Relaxed crystal structures

Pr5Ga3 (Cm), relaxed in r2SCAN:
{"group": "Im", "cell": {"a": 12.101, "b": 15.775, "c": 12.192, "beta": 89.62}, "sites": [["Pr", "2a", 0.051, 0, 0.026], ["Pr", "4b", 0.0438, 0.1433, 0.257], ["Pr", "4b", 0.1943, 0.1704, 0.9849], ["Pr", "4b", 0.7701, 0.1352, 0.1125], ["Pr", "4b", 0.9109, 0.1406, 0.8429], ["Pr", "4b", 0.1679, 0.3743, 0.1244], ["Pr", "4b", 0.9033, 0.368, 0.2445], ["Pr", "4b", 0.7752, 0.3655, 0.9821], ["Pr", "4b", 0.042, 0.3681, 0.8503], ["Pr", "4b", -0.0229, 0.1516, 0.551], ["Pr", "4b", 0.4705, 0.1409, 0.0474], ["Pr", "2a", 0.2943, 0, 0.2193], ["Pr", "2a", 0.8123, 0, 0.3874], ["Pr", "2a", 0.6466, 0, 0.8841], ["Pr", "2a", 0.1371, 0, 0.731], ["Ga", "2a", 0.469, 0, 0.5454], ["Ga", "4b", -0.0271, 0.246, 0.0505], ["Ga", "2a", 0.0882, 0, 0.4309], ["Ga", "2a", 0.5883, 0, 0.1663], ["Ga", "2a", 0.8622, 0, 0.6674], ["Ga", "2a", 0.3243, 0, 0.9361], ["Ga", "4b", 0.1535, 0.2051, 0.7254], ["Ga", "4b", 0.2967, 0.2034, 0.2328], ["Ga", "4b", 0.8, 0.1927, 0.3555], ["Ga", "4b", 0.6556, 0.1997, 0.8725]]}
